Relaxed structures: RbKH2Cl4

In RbKH2Cl4, every K atom was replaced by Li, Na or Cs. Each began in the structure of RbKH2Cl4, and the atoms and the lattice relaxed within its symmetry.

RbKH2Cl4 (I422), relaxed in rSCAN (GPAW):
{"group": "I422", "cell": {"a": 6.977, "c": 8.035}, "sites": [["Cl", "8j", 0.1575, 0.3425, 0.75], ["H", "4d", 0, 0.5, 0.25], ["K", "2a", 0, 0, 0], ["Rb", "2b", 0, 0, 0.5]]}

RbKH2Cl4 (I422), relaxed in PBEsol+D3(BJ) (SIESTA):
{"group": "I422", "cell": {"a": 6.756, "c": 7.89}, "sites": [["Cl", "8j", 0.1635, 0.3365, 0.75], ["H", "4d", 0, 0.5, 0.25], ["K", "2a", 0, 0, 0], ["Rb", "2b", 0, 0, 0.5]]}

RbLiH2Cl4 (I422), unstable to distortion according to a learned potential, relaxed in PBEsol (our DFT code):
{"group": "I422", "cell": {"a": 6.778, "c": 7.631}, "sites": [["Cl", "8j", 0.1626, 0.3374, 0.75], ["H", "4d", 0, 0.5, 0.25], ["Li", "2a", 0, 0, 0], ["Rb", "2b", 0, 0, 0.5]]}

RbLiH2Cl4 (I422), unstable to distortion according to a learned potential, relaxed in rSCAN (GPAW):
{"group": "I422", "cell": {"a": 6.828, "c": 7.613}, "sites": [["Cl", "8j", 0.1609, 0.3391, 0.75], ["H", "4d", 0, 0.5, 0.25], ["Li", "2a", 0, 0, 0], ["Rb", "2b", 0, 0, 0.5]]}

RbLiH2Cl4 (I422), unstable to distortion according to a learned potential, relaxed in PBEsol+D3(BJ) (SIESTA):
{"group": "I422", "cell": {"a": 6.62, "c": 7.396}, "sites": [["Cl", "8j", 0.1668, 0.3332, 0.75], ["H", "4d", 0, 0.5, 0.25], ["Li", "2a", 0, 0, 0], ["Rb", "2b", 0, 0, 0.5]]}

RbNaH2Cl4 (I422), unstable to distortion according to a learned potential, relaxed in PBEsol (our DFT code):
{"group": "I422", "cell": {"a": 6.836, "c": 7.806}, "sites": [["Cl", "8j", 0.1613, 0.3387, 0.75], ["H", "4d", 0, 0.5, 0.25], ["Na", "2a", 0, 0, 0], ["Rb", "2b", 0, 0, 0.5]]}

RbNaH2Cl4 (I422), unstable to distortion according to a learned potential, relaxed in rSCAN (GPAW):
{"group": "I422", "cell": {"a": 6.87, "c": 7.74}, "sites": [["Cl", "8j", 0.1599, 0.3401, 0.75], ["H", "4d", 0, 0.5, 0.25], ["Na", "2a", 0, 0, 0], ["Rb", "2b", 0, 0, 0.5]]}

RbNaH2Cl4 (I422), unstable to distortion according to a learned potential, relaxed in PBEsol+D3(BJ) (SIESTA):
{"group": "I422", "cell": {"a": 6.672, "c": 7.567}, "sites": [["Cl", "8j", 0.1656, 0.3344, 0.75], ["H", "4d", 0, 0.5, 0.25], ["Na", "2a", 0, 0, 0], ["Rb", "2b", 0, 0, 0.5]]}

CsRbH2Cl4 (I422), relaxed in rSCAN (GPAW):
{"group": "I422", "cell": {"a": 7.206, "c": 8.639}, "sites": [["Cl", "8j", 0.1526, 0.3474, 0.75], ["Cs", "2a", 0, 0, 0], ["H", "4d", 0, 0.5, 0.25], ["Rb", "2b", 0, 0, 0.5]]}

CsRbH2Cl4 (I422), relaxed in PBEsol+D3(BJ) (SIESTA):
{"group": "I422", "cell": {"a": 6.893, "c": 8.493}, "sites": [["Cl", "8j", 0.1604, 0.3396, 0.75], ["Cs", "2a", 0, 0, 0], ["H", "4d", 0, 0.5, 0.25], ["Rb", "2b", 0, 0, 0.5]]}
